Relaxed point defects in RbPbBr3 (Pnma)

Each is one defect in a periodic cell, named by the atoms that it adds and removes. Nearby atoms may have rearranged, and its site needn't be the most stable one. Unless it was free, the lattice is the bulk crystal's, which may come from another functional.

One interstitial H atom (Br36HPb12Rb12, charge +1), loosely relaxed in r2SCAN+rVV10:
61
Lattice="-8.4438 0 -7.6478 0 -11.3833 -7.6478 -8.4438 -11.3833 7.6478" pbc="T T T"
Br -8.659 -8.547 -12.346
Pb -8.387 -11.356 -11.499
Br -8.25 -14.205 -10.576
Br -5.824 -10.743 -10.084
Br -10.018 -6.323 -9.029
Br -10.203 -10.352 -8.778
Br -12.245 -14.304 -8.74
H -11.155 -9.4 -7.909
Rb -7.521 -8.364 -7.875
Pb -12.675 -17.099 -7.622
Pb -4.232 -11.387 -7.603
Rb -9.151 -14.431 -7.264
Rb -9.236 -2.869 -7.282
Br -4.304 -8.54 -6.892
Br -12.936 -19.888 -6.708
Br -6.78 -16.685 -6.287
Br -6.906 -11.977 -6.329
Br -6.846 -5.125 -6.261
Br -6.917 -0.583 -6.206
Br -11.105 -12.133 -5.249
Br -11.077 -5.126 -5.176
Br -11.084 -16.5 -5.139
Br -2.647 -11.949 -5.085
Br -2.64 -5.1 -5.135
Br -8.697 -8.547 -4.684
Rb -5.04 -14.275 -4.247
Rb -5.023 -2.873 -4.108
Rb -13.463 -14.295 -3.977
Pb -8.491 -11.413 -3.853
Pb -16.866 -17.072 -3.849
Pb -8.448 -17.125 -3.798
Pb -8.469 -5.698 -3.783
Rb -3.487 -8.502 -3.652
Rb -11.859 -19.908 -3.471
Rb -11.892 -8.551 -3.5
Br -8.204 -14.248 -3.003
Br -5.825 -17.72 -2.452
Br -14.229 -17.63 -2.491
Br -5.861 -10.79 -2.469
Br -5.829 -6.341 -2.465
Br -14.266 -10.8 -2.442
Br -10.042 -22.197 -1.285
Br -10.026 -17.624 -1.318
Br -10.078 -10.791 -1.335
Br -10.04 -6.359 -1.314
Br -4.006 -2.864 -0.84
Br -12.544 -14.181 -0.728
Rb -7.676 -19.908 -0.307
Rb -7.616 -8.568 -0.264
Pb -4.167 -5.65 -0.067
Pb -12.656 -17.035 0.015
Pb -4.451 -11.749 0
Pb -12.644 -11.319 0.046
Rb -9.288 -14.281 0.25
Br -4.077 -8.685 0.671
Br -6.824 -16.396 1.347
Br -6.915 -12.11 1.385
Br -11.087 -12.005 2.523
Br -8.644 -8.593 3
Pb -8.497 -11.433 3.919
Br -8.259 -14.266 4.761

One interstitial H atom (Br36HPb12Rb12, charge -1), loosely relaxed in r2SCAN+rVV10:
61
Lattice="-8.4438 0 -7.6478 0 -11.3833 -7.6478 -8.4438 -11.3833 7.6478" pbc="T T T"
Br -8.717 -8.517 -12.456
Pb -8.401 -11.351 -11.592
Br -8.317 -14.276 -10.716
Br -5.739 -10.728 -10.259
Br -10.121 -10.705 -9.026
Br -12.413 -14.26 -8.64
Rb -7.622 -8.548 -8.068
Pb -4.216 -11.449 -7.764
Pb -12.751 -17.059 -7.525
Rb -9.256 -14.32 -7.442
Rb -9.247 -2.866 -7.293
Br -4.424 -8.643 -6.897
Br -6.863 -12.092 -6.509
Br -6.833 -16.471 -6.311
Br -6.957 -5.261 -6.3
Br -6.936 -0.556 -6.29
Br -13.563 -19.574 -6.236
Br -11.054 -12.064 -5.328
Br -2.637 -11.975 -5.228
Br -11.136 -5.138 -5.225
Br -11.013 -16.421 -5.128
Br -2.662 -5.154 -5.129
Br -8.832 -8.559 -4.88
Rb -5.141 -2.901 -4.324
Rb -4.979 -14.206 -4.216
Pb -8.384 -11.374 -4.05
Pb -8.375 -17.006 -3.779
Rb -13.318 -14.146 -3.824
Pb -8.548 -5.784 -3.804
Rb -12.012 -8.668 -3.64
Rb -3.447 -8.524 -3.627
Rb -11.7 -19.846 -3.447
Br -8.127 -14.167 -2.995
Br -5.838 -10.75 -2.602
Br -14.223 -17.678 -2.529
Br -5.939 -6.438 -2.482
Br -5.789 -17.702 -2.394
Br -14.209 -10.941 -2.406
Br -10.052 -11.022 -1.661
Br -10.059 -22.288 -1.402
Br -10.187 -6.509 -1.359
Br -1.603 -6.336 -1.414
Br -9.984 -17.548 -1.285
Br -3.988 -2.937 -1.026
Rb -7.727 -20.086 -0.491
Br -12.672 -14.21 -0.481
Pb -4.247 -11.42 -0.107
Rb -7.914 -8.766 -0.112
Pb -4.252 -5.748 -0.097
Pb -12.704 -17.008 0.001
Rb -9.347 -14.218 0.184
Pb -12.011 -10.642 0.571
Br -4.602 -8.58 0.791
H -10.582 -9.478 1.146
Br -6.901 -12.016 1.268
Br -6.787 -16.084 1.427
Br -10.954 -12.333 2.674
Br -8.383 -8.521 3.318
Pb -8.404 -17.062 3.763
Pb -8.268 -11.48 3.864
Br -8.137 -14.3 4.816

One interstitial H atom (Br36HPb12Rb12, atomic moments summing to 0.6 μB), loosely relaxed in r2SCAN+rVV10:
61
Lattice="-8.4438 0 -7.6478 0 -11.3833 -7.6478 -8.4438 -11.3833 7.6478" pbc="T T T"
Br -8.66 -8.493 -12.399
Pb -8.277 -11.341 -11.629
Br -8.245 -14.202 -10.72
Br -5.718 -10.785 -10.15
Br -9.493 -10.814 -8.948
Br -12.376 -14.202 -8.597
H -11.293 -10.897 -8.577
Rb -7.527 -8.332 -7.853
Pb -12.673 -17.008 -7.636
Pb -4.217 -11.35 -7.569
Pb -4.193 -5.672 -7.599
Rb -9.188 -14.224 -7.413
Rb -9.304 -2.919 -7.239
Br -12.896 -19.878 -6.782
Br -4.377 -8.512 -6.675
Br -6.828 -0.719 -6.441
Br -6.873 -16.509 -6.309
Br -15.279 -16.38 -6.26
Br -6.834 -12.004 -6.252
Br -6.844 -5.106 -6.274
Br -11.078 -16.393 -5.158
Br -11.07 -12.035 -5.222
Br -2.622 -11.945 -5.064
Br -11.096 -5.162 -5.126
Br -2.608 -5.035 -5.129
Br -8.681 -8.538 -4.669
Rb -5.011 -14.242 -4.167
Rb -13.495 -14.175 -4.051
Rb -4.984 -2.854 -4.035
Pb -16.875 -17.052 -3.801
Pb -8.455 -17.047 -3.818
Pb -8.471 -11.398 -3.834
Pb -8.435 -5.707 -3.794
Rb -11.862 -19.869 -3.526
Rb -11.89 -8.508 -3.52
Rb -3.386 -8.668 -3.409
Br -8.19 -14.221 -2.931
Br -14.219 -17.636 -2.466
Br -5.815 -17.639 -2.479
Br -14.24 -10.778 -2.499
Br -5.796 -6.352 -2.479
Br -5.898 -10.779 -2.433
Br -10.066 -10.757 -1.37
Br -10.033 -17.62 -1.321
Br -10.048 -6.266 -1.318
Br -1.617 -6.339 -1.345
Br -10.073 -22.065 -1.2
Br -12.485 -14.214 -0.813
Br -4.067 -2.857 -0.723
Rb -7.624 -19.856 -0.355
Rb -7.722 -8.545 -0.243
Pb -12.65 -11.344 -0.003
Pb -4.246 -5.753 0.023
Pb -4.428 -11.456 0.092
Rb -9.299 -14.271 0.282
Br -4.518 -8.58 0.902
Br -7.144 -11.986 1.45
Br -11.125 -11.944 2.541
Br -8.638 -8.536 3.058
Pb -8.533 -11.396 3.951
Br -8.257 -14.239 4.817
